Relaxed structures from a DFT study of the aqueous cleavage of the Si-O bond of SiF2-O in the ring SiF2O(SiH2O)3 (a cluster model of SiO2) by F⁻; 3 further explicit waters

They can include metastable forms and fragments. Learned potentials proposed many of the starting structures.

The reactants' complex (3 F, 12 H, 7 O and 4 Si atoms, charge -1, singlet), relaxed in B3LYP-D4 in a continuum of water:
26
pbc="F F F"
F 3.66 1.791 0.286
Si 2.225 1.056 0.251
F 2.103 0.592 1.774
O 2.448 -0.155 -0.779
Si 1.714 -1.41 -1.558
O 0.449 -0.901 -2.456
Si -0.912 0.011 -2.509
O -0.613 1.559 -2.058
Si -0.283 2.538 -0.791
O 1.216 2.232 -0.168
F -0.06 -0.091 0.3
O -0.906 0.809 2.617
O -1.296 -2.357 0.684
O -1.953 -1.691 3.32
H 2.723 -1.932 -2.5
H 1.313 -2.447 -0.592
H -1.307 0.068 -3.931
H -1.989 -0.581 -1.696
H -1.314 2.441 0.255
H -0.206 3.911 -1.327
H -1.596 1.459 2.418
H -0.582 0.501 1.726
H -0.8 -1.509 0.508
H -0.635 -3.057 0.58
H -1.633 -0.767 3.212
H -1.766 -2.072 2.433

The products' complex (3 F, 12 H, 7 O and 4 Si atoms, charge -1, singlet), relaxed in B3LYP-D4 in a continuum of water:
26
pbc="F F F"
F -3.485 0.446 -0.841
Si -2.002 -0.176 -1.38
F -2.609 -0.259 -2.906
O -2.193 -1.523 -0.414
Si -1.355 -2.901 -0.156
O 0.067 -2.605 0.611
Si 1.089 -1.488 1.226
O 2.117 -0.943 0.078
Si 2.503 0.192 -1.042
O 1.503 1.494 -0.952
F -0.51 -0.788 -1.989
O 1.353 2.895 1.297
O -1.242 1.207 -0.847
O -1.286 2.256 1.655
H -1.062 -3.611 -1.418
H -2.177 -3.745 0.737
H 0.314 -0.354 1.769
H 1.894 -2.154 2.268
H 2.371 -0.373 -2.396
H 3.899 0.601 -0.764
H 0.414 2.682 1.535
H -1.37 1.84 0.76
H -1.37 1.521 2.28
H -0.27 1.241 -0.999
H 1.889 2.498 2.001
H 1.519 2.046 -0.114

An intermediate (3 F, 12 H, 7 O and 4 Si atoms, charge -1, singlet), relaxed in B3LYP-D4 in a continuum of water:
26
pbc="F F F"
F -0.693 2.031 1.158
Si 0.916 1.436 0.942
F 2.533 0.929 0.787
O 0.745 1.488 -0.707
Si -0.569 1.518 -1.684
O -1.668 0.384 -1.198
Si -2.794 0.103 -0.026
O -2.091 -0.59 1.279
Si -0.903 -0.485 2.405
O 0.514 0.018 1.727
F 1.447 2.731 1.787
O 1.513 -2.215 0.136
O -0.586 -2.341 -1.682
O 3.378 -0.666 -1.277
H -0.124 1.132 -3.035
H -1.211 2.849 -1.679
H -3.752 -0.873 -0.574
H -3.452 1.371 0.347
H -1.319 0.426 3.489
H -0.659 -1.849 2.911
H 2.21 -1.799 -0.421
H 1.263 -1.503 0.756
H -0.968 -1.447 -1.66
H 0.147 -2.305 -1.023
H 3.129 0.034 -0.64
H 2.996 -0.379 -2.12

An intermediate (3 F, 12 H, 7 O and 4 Si atoms, charge -1, singlet), relaxed in B3LYP-D4 in a continuum of water:
26
pbc="F F F"
F 0.387 -2.722 0.853
Si 0.103 -1.212 0.122
F 0.275 -1.916 -1.403
O -1.607 -1.372 0.117
Si -2.736 -1.219 1.262
O -2.899 0.339 1.787
Si -2.079 1.692 2.199
O -1.116 2.2 0.978
Si 0.223 1.847 0.086
O 0.153 0.376 -0.604
F 0.13 -0.495 1.684
O 3.209 -0.307 -2.071
O 2.075 -1.075 0.179
O 0.865 0.502 -3.224
H -4.045 -1.594 0.683
H -2.446 -2.062 2.448
H -3.08 2.753 2.432
H -1.274 1.452 3.417
H 1.413 2.002 0.953
H 0.262 2.842 -1.008
H 0.477 -0.209 -3.756
H 2.483 -1.923 0.417
H 0.48 0.388 -2.319
H 2.52 -0.77 -0.674
H 2.44 0.021 -2.603
H 3.788 0.461 -1.955

An intermediate (3 F, 12 H, 7 O and 4 Si atoms, charge -1, singlet), relaxed in B3LYP-D4 in a continuum of water:
26
pbc="F F F"
F 0.813 2.685 1.311
Si -0.311 1.612 0.603
F -0.961 1.312 2.133
O -1.366 0.382 -0.064
Si -1.704 0.057 -1.62
O -0.484 -0.738 -2.395
Si 1.127 -0.697 -2.664
O 1.972 -0.901 -1.269
Si 2.333 -0.185 0.157
O 0.976 0.163 1.064
F -1.386 2.876 0.289
O -2.359 -1.404 1.719
O 0.533 1.683 -0.911
O 0.152 -1.692 2.646
H -2.04 1.273 -2.393
H -2.852 -0.879 -1.628
H 1.533 0.549 -3.343
H 1.444 -1.869 -3.506
H 3.124 1.038 -0.038
H 3.076 -1.187 0.948
H -2.683 -2.145 1.185
H 0.186 -1.446 3.584
H -2.05 -0.726 1.063
H 1.081 2.473 -1.01
H -0.813 -1.693 2.404
H 0.657 -0.543 1.733

An intermediate (3 F, 12 H, 7 O and 4 Si atoms, charge -1, singlet), relaxed in B3LYP-D4 in a continuum of water:
26
pbc="F F F"
F 0.042 0.588 -2.415
Si -0.267 1.293 -0.917
F -0.593 2.048 0.64
O -1.534 0.221 -0.642
Si -2.508 0.009 0.667
O -1.634 -0.376 2.003
Si -0.466 0.132 3.034
O 1 0.163 2.301
Si 1.906 0.921 1.159
O 1.225 0.775 -0.332
F 3.181 -2 -3.284
O 1.747 -1.806 -1.33
O -0.479 2.767 -1.663
O -0.889 -2.262 -1.867
H -3.322 1.213 0.929
H -3.362 -1.156 0.364
H -0.383 -0.864 4.118
H -0.799 1.474 3.557
H 2.099 2.338 1.525
H 3.197 0.208 1.096
H 1.652 -0.867 -1.054
H 0.818 -2.085 -1.54
H 2.575 -1.909 -2.481
H -0.694 3.484 -1.049
H -1.191 -1.392 -1.527
H -1.32 -2.917 -1.296

An intermediate (3 F, 12 H, 7 O and 4 Si atoms, charge -1, singlet), relaxed in B3LYP-D4 in a continuum of water:
26
pbc="F F F"
F -1.354 -1.407 -2.271
Si -0.525 -1.432 -0.786
F 0.906 -1.022 -1.647
O -0.811 0.595 -0.811
Si -0.059 1.664 -1.845
O 1.5 1.917 -1.417
Si 2.846 1.241 -0.767
O 2.482 0.398 0.584
Si 1.836 -1.022 1.13
O 0.288 -1.212 0.714
F -0.203 -3.08 -0.909
O -2.482 -0.657 2.504
O -1.382 1.589 1.507
O -2.023 -1.58 0.066
H -0.76 2.956 -1.701
H -0.15 1.134 -3.213
H 3.501 0.369 -1.764
H 3.73 2.355 -0.372
H 2.688 -2.125 0.621
H 1.915 -0.958 2.606
H -2.79 -1.603 -0.521
H -1.903 -1.124 3.126
H -2.063 2.277 1.456
H -1.073 0.974 0.1
H -1.806 0.831 1.994
H -2.308 -1.079 1.613

A reactant or product on its own (2 F, 6 H, 4 O and 4 Si atoms, singlet), relaxed in B3LYP-D4 in a continuum of water:
16
pbc="F F F"
F 0.216 1.779 -2.897
Si 0.269 1.749 -1.304
F 0.567 3.257 -0.882
O -1.157 1.31 -0.744
Si -2.205 0.443 0.187
O -1.357 -0.577 1.136
Si -0.278 -1.796 1.329
O 1.046 -1.501 0.409
Si 2.2 -0.486 -0.142
O 1.479 0.828 -0.828
H -3.086 -0.313 -0.723
H -2.938 1.386 1.047
H 0.104 -1.834 2.753
H -0.87 -3.065 0.868
H 3.033 -0.002 0.974
H 2.976 -1.178 -1.184

A reactant or product on its own (3 F, 7 H, 4 O and 4 Si atoms, singlet), relaxed in B3LYP-D4 in a continuum of water:
18
pbc="F F F"
O 0.346 0.909 1.588
Si -1.124 1.588 1.264
O -1.508 1.402 -0.319
Si -1.461 0.536 -1.704
O 0.059 -0.031 -1.955
Si 1.583 -0.288 -1.441
O 1.535 -1.322 -0.147
Si 0.772 -2.004 1.057
F 0.859 -3.585 0.917
F 1.407 -1.686 2.47
F -0.78 -1.675 1.087
H 1.15 1.438 1.471
H -1.092 3.038 1.546
H -2.106 0.864 2.09
H -1.814 1.43 -2.822
H -2.373 -0.619 -1.604
H 2.341 -0.963 -2.506
H 2.206 0.968 -0.99
